Relaxed structures: Pbam Y4C5(010) on Pbca ZnSb(001)

4 cells of Y4C5(010) on 2 of ZnSb(001), with [101] along [010]; the film is strained by +2.7% and −3.5% in the plane and +0.4% along its normal. The learned potential PET-MAD placed the film on the substrate, for up to three pairs of terminations. DFT then relaxed up to 6 Å on each side of the interface, with the rest of the substrate held and the rest of the film rigid, and the same atoms of each slab alone.

The interface (40 C, 48 Sb, 32 Y and 48 Zn atoms), relaxed in r2SCAN+rVV10:
168
Lattice="0 7.6915 0 -12.3881 0 0 0 0 48" pbc="T T F"
Sb -7.065 0.52 6.877
Sb -0.871 0.52 6.877
Sb -8.43 4.362 6.873
Sb -2.236 4.362 6.873
Zn -6.415 2.819 7.838
Zn -0.221 2.819 7.838
Zn -9.089 6.662 7.815
Zn -2.895 6.662 7.815
Sb -10.177 3.234 8.782
Sb -3.983 3.234 8.782
Sb -11.513 7.08 8.783
Sb -5.319 7.08 8.783
Zn -8.661 1.141 9.046
Zn -2.467 1.141 9.046
Zn -6.857 5.002 9.05
Zn -0.663 5.002 9.05
Zn -12.083 0.861 10.889
Zn -5.889 0.861 10.889
Zn -9.598 4.704 10.889
Zn -3.404 4.704 10.889
Sb -7.122 3.227 11.048
Sb -0.928 3.227 11.048
Sb -8.363 7.071 11.047
Sb -2.169 7.071 11.047
Sb -10.172 0.639 12.812
Sb -3.978 0.639 12.812
Sb -11.507 4.485 12.812
Sb -5.313 4.485 12.812
Zn -9.05 3.038 12.95
Zn -2.856 3.038 12.95
Zn -6.435 6.884 12.95
Zn -0.241 6.884 12.95
Zn -12.147 3.038 14.951
Zn -5.953 3.038 14.951
Zn -9.532 6.884 14.951
Zn -3.338 6.884 14.951
Sb -7.075 0.639 15.089
Sb -0.881 0.639 15.089
Sb -8.41 4.485 15.089
Sb -2.216 4.485 15.089
Sb -10.172 3.206 16.861
Sb -3.978 3.206 16.861
Sb -11.507 7.052 16.861
Sb -5.313 7.052 16.861
Zn -9.05 0.808 16.999
Zn -2.856 0.808 16.999
Zn -6.435 4.654 16.999
Zn -0.241 4.654 16.999
Zn -12.147 0.808 19
Zn -5.953 0.808 19
Zn -9.532 4.654 19
Zn -3.338 4.654 19
Sb -7.075 3.206 19.138
Sb -0.881 3.206 19.138
Sb -8.41 7.052 19.138
Sb -2.216 7.052 19.138
Sb -10.172 0.639 20.909
Sb -3.978 0.639 20.909
Sb -11.507 4.485 20.909
Sb -5.313 4.485 20.909
Zn -9.05 3.038 21.047
Zn -2.856 3.038 21.047
Zn -6.435 6.884 21.047
Zn -0.241 6.884 21.047
Zn -12.147 3.038 23.048
Zn -5.953 3.038 23.048
Zn -9.532 6.884 23.048
Zn -3.338 6.884 23.048
Sb -7.075 0.639 23.186
Sb -0.881 0.639 23.186
Sb -8.41 4.485 23.186
Sb -2.216 4.485 23.186
Zn -2.943 0.902 24.909
Sb -4.039 3.264 24.881
Sb -5.282 7.077 24.889
Zn -6.445 4.758 25.033
Sb -11.51 7.039 24.991
Sb -10.087 3.147 25.111
Zn -0.192 4.59 25.135
Zn -8.966 0.708 25.233
Zn -8.221 4.655 26.849
Zn -3.287 4.75 26.916
Zn -0.049 0.752 27.033
Sb -2.462 7.214 27.093
Sb -1.177 3.153 27.304
Zn -5.842 3.811 27.263
Sb -8.419 7.192 27.594
Sb -4.692 1.263 27.704
Zn -10.087 3.139 27.905
Sb -10.633 0.701 28.996
Sb -12.045 4.784 29.041
Sb -7.6 3.054 29.153
Zn -6.6 0.589 29.273
Zn -3.196 2.755 29.255
Sb -4.425 5.075 29.318
Zn -1.047 7.025 29.338
Y -3.777 0.102 30.521
Y -0.616 1.959 30.695
Y -6.985 5.763 30.737
Y -9.839 3.893 30.895
C -6.157 0.318 31.235
C -2.893 2.309 31.214
C -12.26 4.223 31.199
C -9.22 6.087 31.424
Y -5.409 2.8 31.604
Y -2.28 4.758 31.618
Y -8.559 0.799 31.663
Y -11.557 6.644 31.688
C -0.165 1.01 33.041
C -6.358 4.753 33.042
C -3.269 6.724 33.025
C -9.47 2.804 33.092
Y -2.698 1.841 33.485
Y -12.006 3.733 33.532
Y -5.807 7.603 33.495
Y -8.931 5.701 33.689
C -5.033 2.262 33.907
C -1.944 4.194 33.914
C -8.129 0.345 33.957
C -11.277 6.081 33.97
C -0.403 1.352 34.308
C -9.71 3.255 34.325
C -6.588 5.19 34.275
C -3.503 7.114 34.264
Y -10.455 0.871 34.804
Y -7.345 2.788 34.777
Y -4.242 4.711 34.787
Y -1.16 6.654 34.799
C -4.902 2.19 35.237
C -1.808 4.103 35.241
C -8.006 0.27 35.284
C -11.143 6.014 35.296
Y -3.902 0.033 36.612
Y -0.805 1.956 36.612
Y -10.097 3.879 36.612
Y -6.999 5.802 36.612
C -10.825 1.554 37.146
C -7.728 3.477 37.146
C -4.631 5.4 37.146
C -1.534 7.323 37.146
Y -8.424 1.13 37.587
Y -5.327 3.053 37.587
Y -2.23 4.976 37.587
Y -11.521 6.899 37.587
C -4.418 0.948 39.022
C -1.321 2.871 39.022
C -10.612 4.794 39.022
C -7.515 6.717 39.022
Y -1.864 0.167 39.544
Y -11.155 2.09 39.544
Y -8.058 4.013 39.544
Y -4.961 5.936 39.544
C -8.777 1.599 39.894
C -5.68 3.522 39.894
C -2.583 5.445 39.894
C -11.874 7.368 39.894
C -4.205 0.688 40.303
C -1.108 2.61 40.303
C -10.399 4.533 40.303
C -7.302 6.456 40.303
Y -6.534 1.109 40.806
Y -3.437 3.032 40.806
Y -0.34 4.955 40.806
Y -9.631 6.878 40.806
C -8.953 1.504 41.176
C -5.856 3.427 41.176
C -2.759 5.35 41.176
C -12.05 7.273 41.176

The strained slab of Pbam Y4C5(010) alone (40 C and 32 Y atoms), relaxed in r2SCAN+rVV10:
72
Lattice="0 7.6915 0 -12.3881 0 0 0 0 24" pbc="T T F"
Y -3.758 0.226 6.778
Y -0.661 2.148 6.778
Y -9.952 4.071 6.778
Y -6.855 5.994 6.778
C -6.081 0.504 7.256
C -2.984 2.427 7.256
C -12.275 4.35 7.256
C -9.178 6.273 7.256
Y -8.461 0.934 7.68
Y -5.364 2.857 7.68
Y -2.267 4.78 7.68
Y -11.559 6.703 7.68
C -0.219 1.279 9.013
C -9.51 3.201 9.013
C -6.413 5.125 9.012
C -3.316 7.047 9.012
Y -2.657 1.871 9.584
Y -11.948 3.794 9.584
Y -8.851 5.716 9.584
Y -5.754 7.639 9.584
C -8.116 0.451 9.986
C -5.019 2.373 9.986
C -1.922 4.296 9.986
C -11.213 6.219 9.986
C -0.339 1.337 10.344
C -9.63 3.26 10.344
C -6.533 5.183 10.344
C -3.436 7.106 10.344
Y -10.41 0.923 10.796
Y -7.313 2.846 10.796
Y -4.216 4.769 10.796
Y -1.119 6.691 10.796
C -7.892 0.081 11.243
C -4.795 2.004 11.243
C -1.698 3.927 11.243
C -10.989 5.85 11.243
Y -0.724 1.899 12.64
Y -10.015 3.822 12.64
Y -6.918 5.745 12.64
Y -3.821 7.668 12.64
C -10.744 1.497 13.174
C -7.647 3.42 13.174
C -4.55 5.343 13.174
C -1.453 7.266 13.174
Y -8.343 1.073 13.615
Y -5.246 2.996 13.615
Y -2.149 4.918 13.615
Y -11.44 6.841 13.615
C -4.337 0.891 15.05
C -1.24 2.814 15.05
C -10.531 4.737 15.05
C -7.434 6.66 15.05
Y -1.783 0.11 15.572
Y -11.074 2.033 15.572
Y -7.977 3.956 15.572
Y -4.88 5.879 15.572
C -8.696 1.542 15.922
C -5.599 3.465 15.922
C -2.502 5.388 15.922
C -11.793 7.311 15.922
C -4.124 0.63 16.331
C -1.027 2.553 16.331
C -10.318 4.476 16.331
C -7.221 6.399 16.331
Y -6.453 1.052 16.834
Y -3.356 2.975 16.834
Y -0.259 4.898 16.834
Y -9.55 6.821 16.834
C -8.872 1.447 17.204
C -5.775 3.37 17.204
C -2.678 5.293 17.204
C -11.969 7.216 17.204

The interface (40 C, 48 Sb, 32 Y and 48 Zn atoms), relaxed in r2SCAN+rVV10:
168
Lattice="0 7.6915 0 -12.3881 0 0 0 0 48" pbc="T T F"
Sb -7.065 0.52 6.835
Sb -0.871 0.52 6.835
Sb -8.43 4.362 6.831
Sb -2.236 4.362 6.831
Zn -6.415 2.819 7.796
Zn -0.221 2.819 7.796
Zn -9.089 6.662 7.774
Zn -2.895 6.662 7.774
Sb -10.177 3.234 8.74
Sb -3.983 3.234 8.74
Sb -11.513 7.08 8.741
Sb -5.319 7.08 8.741
Zn -8.661 1.141 9.005
Zn -2.467 1.141 9.005
Zn -6.857 5.002 9.008
Zn -0.663 5.002 9.008
Zn -12.083 0.861 10.848
Zn -5.889 0.861 10.848
Zn -9.598 4.704 10.847
Zn -3.404 4.704 10.847
Sb -7.122 3.227 11.007
Sb -0.928 3.227 11.007
Sb -8.363 7.071 11.005
Sb -2.169 7.071 11.005
Sb -10.172 0.639 12.771
Sb -3.978 0.639 12.771
Sb -11.507 4.485 12.771
Sb -5.313 4.485 12.771
Zn -9.05 3.038 12.909
Zn -2.856 3.038 12.909
Zn -6.435 6.884 12.909
Zn -0.241 6.884 12.909
Zn -12.147 3.038 14.91
Zn -5.953 3.038 14.91
Zn -9.532 6.884 14.91
Zn -3.338 6.884 14.91
Sb -7.075 0.639 15.048
Sb -0.881 0.639 15.048
Sb -8.41 4.485 15.048
Sb -2.216 4.485 15.048
Sb -10.172 3.206 16.819
Sb -3.978 3.206 16.819
Sb -11.507 7.052 16.819
Sb -5.313 7.052 16.819
Zn -9.05 0.808 16.957
Zn -2.856 0.808 16.957
Zn -6.435 4.654 16.957
Zn -0.241 4.654 16.957
Zn -12.147 0.808 18.958
Zn -5.953 0.808 18.958
Zn -9.532 4.654 18.958
Zn -3.338 4.654 18.958
Sb -7.075 3.206 19.096
Sb -0.881 3.206 19.096
Sb -8.41 7.052 19.096
Sb -2.216 7.052 19.096
Sb -10.172 0.639 20.868
Sb -3.978 0.639 20.868
Sb -11.507 4.485 20.868
Sb -5.313 4.485 20.868
Zn -9.05 3.038 21.006
Zn -2.856 3.038 21.006
Zn -6.435 6.884 21.006
Zn -0.241 6.884 21.006
Zn -12.147 3.038 23.007
Zn -5.953 3.038 23.007
Zn -9.532 6.884 23.007
Zn -3.338 6.884 23.007
Sb -7.075 0.639 23.145
Sb -0.881 0.639 23.145
Sb -8.41 4.485 23.145
Sb -2.216 4.485 23.145
Sb -5.278 6.995 24.847
Sb -10.166 3.192 24.896
Sb -4.001 3.172 24.868
Zn -2.839 0.804 25.005
Sb -11.507 7.075 24.956
Zn -6.492 4.603 25.115
Zn -0.266 4.671 25.059
Zn -9.035 0.776 25.176
Zn -6.175 0.874 26.781
Zn -9.358 4.892 26.774
Sb -2.104 7.09 27.148
Zn -12.022 0.794 27.207
Sb -0.786 3.197 27.213
Zn -4.376 5.783 27.228
Sb -7.215 3.248 27.3
Zn -3.354 3.474 27.421
Sb -8.387 7.21 27.533
Sb -11.524 5.196 28.291
Sb -4.065 1.081 28.426
Zn -6.037 6.86 28.88
Zn -9.339 3.462 29.041
Sb -5.316 4.191 29.2
Sb -10.438 1.036 29.32
Zn -1.148 6.894 29.703
Y -2.044 2.82 30.515
C -12.016 2.055 30.79
C -8.85 4.196 30.814
C -5.818 6.52 30.822
C -2.528 0.135 30.856
Y -8.469 6.898 30.967
Y -11.503 4.786 31.193
Y -5.194 1.212 31.3
C -2.833 0.603 32.049
C -12.152 2.443 32.026
C -1.399 4.767 31.996
C -7.533 1.046 32.138
C -3.757 3.224 32.087
C -9.059 4.522 32.058
C -6.083 6.465 32.104
C -10.685 6.583 32.419
Y -3.651 5.951 32.468
Y -0.468 0.108 32.598
Y -9.728 2.156 32.568
Y -6.72 4.183 32.6
C -7.169 1.772 33.155
C -4.385 3.461 33.188
C -1.238 5.356 33.153
C -10.176 7.529 33.15
Y -3.276 1.347 34.3
Y -0.218 3.26 34.291
Y -9.512 5.232 34.334
Y -6.447 7.174 34.347
C -0.9 0.932 34.85
C -10.218 2.919 34.875
C -7.13 4.852 34.868
C -4.059 6.752 34.854
Y -10.923 0.606 35.441
Y -7.835 2.552 35.439
Y -4.771 4.447 35.436
Y -1.683 6.322 35.42
C -6.872 0.388 36.754
C -3.775 2.311 36.754
C -0.678 4.234 36.754
C -9.969 6.157 36.754
Y -1.283 1.605 37.222
Y -10.575 3.528 37.222
Y -7.478 5.451 37.222
Y -4.38 7.374 37.222
C -11.352 1.147 37.716
C -8.255 3.07 37.716
C -5.158 4.993 37.716
C -2.061 6.915 37.716
C -6.673 0.146 38.054
C -3.576 2.069 38.054
C -0.479 3.992 38.054
C -9.77 5.915 38.054
Y -9.03 0.636 38.425
Y -5.933 2.559 38.425
Y -2.836 4.482 38.425
Y -12.127 6.404 38.425
C -11.501 1.238 39.045
C -8.404 3.161 39.045
C -5.307 5.084 39.045
C -2.21 7.007 39.045
Y -3.208 1.558 40.327
Y -0.111 3.481 40.327
Y -9.402 5.403 40.327
Y -6.305 7.326 40.327
C -8.704 0.064 40.739
C -5.606 1.987 40.739
C -2.51 3.91 40.739
C -11.801 5.833 40.739
Y -11.061 0.339 41.249
Y -7.964 2.262 41.249
Y -4.867 4.185 41.249
Y -1.77 6.108 41.249

The strained slab of Pbam Y4C5(010) alone (40 C and 32 Y atoms), relaxed in r2SCAN+rVV10:
72
Lattice="0 7.6915 0 -12.3881 0 0 0 0 24" pbc="T T F"
C -2.587 1.183 6.869
C -11.879 3.105 6.869
C -8.781 5.026 6.869
C -5.684 6.952 6.872
Y -5.06 1.478 7.084
Y -1.964 3.4 7.087
Y -11.255 5.323 7.085
Y -8.158 7.243 7.091
C -7.399 1.821 7.77
C -4.303 3.746 7.77
C -1.206 5.668 7.77
C -10.5 7.591 7.77
C -2.947 0.721 8.031
C -12.238 2.643 8.031
C -9.141 4.566 8.032
C -6.044 6.486 8.03
Y -0.565 0.388 8.452
Y -9.856 2.31 8.451
Y -6.759 4.232 8.454
Y -3.662 6.157 8.451
C -7.263 1.451 9.02
C -4.165 3.373 9.019
C -1.069 5.296 9.019
C -10.359 7.218 9.018
Y -3.32 1.331 10.373
Y -0.223 3.253 10.373
Y -9.514 5.176 10.373
Y -6.417 7.099 10.373
C -0.912 0.916 10.792
C -10.204 2.838 10.791
C -7.106 4.761 10.792
C -4.009 6.684 10.791
Y -10.921 0.502 11.364
Y -7.825 2.425 11.365
Y -4.727 4.348 11.365
Y -1.631 6.271 11.365
C -6.847 0.296 12.711
C -3.75 2.219 12.711
C -0.653 4.142 12.711
C -9.944 6.064 12.711
Y -1.258 1.513 13.178
Y -10.549 3.436 13.178
Y -7.452 5.359 13.178
Y -4.355 7.282 13.178
C -11.327 1.055 13.672
C -8.23 2.978 13.672
C -5.133 4.901 13.672
C -2.036 6.824 13.672
C -6.648 0.054 14.011
C -3.551 1.977 14.011
C -0.454 3.9 14.011
C -9.745 5.823 14.011
Y -9.005 0.544 14.381
Y -5.908 2.467 14.381
Y -2.811 4.39 14.381
Y -12.102 6.312 14.381
C -11.476 1.146 15.001
C -8.379 3.069 15.001
C -5.282 4.992 15.001
C -2.185 6.915 15.001
Y -3.183 1.466 16.283
Y -0.086 3.389 16.283
Y -9.377 5.311 16.283
Y -6.28 7.234 16.283
C -5.581 1.895 16.695
C -2.484 3.818 16.695
C -11.775 5.741 16.695
C -8.678 7.664 16.695
Y -11.036 0.247 17.205
Y -7.939 2.17 17.205
Y -4.842 4.093 17.205
Y -1.745 6.016 17.205
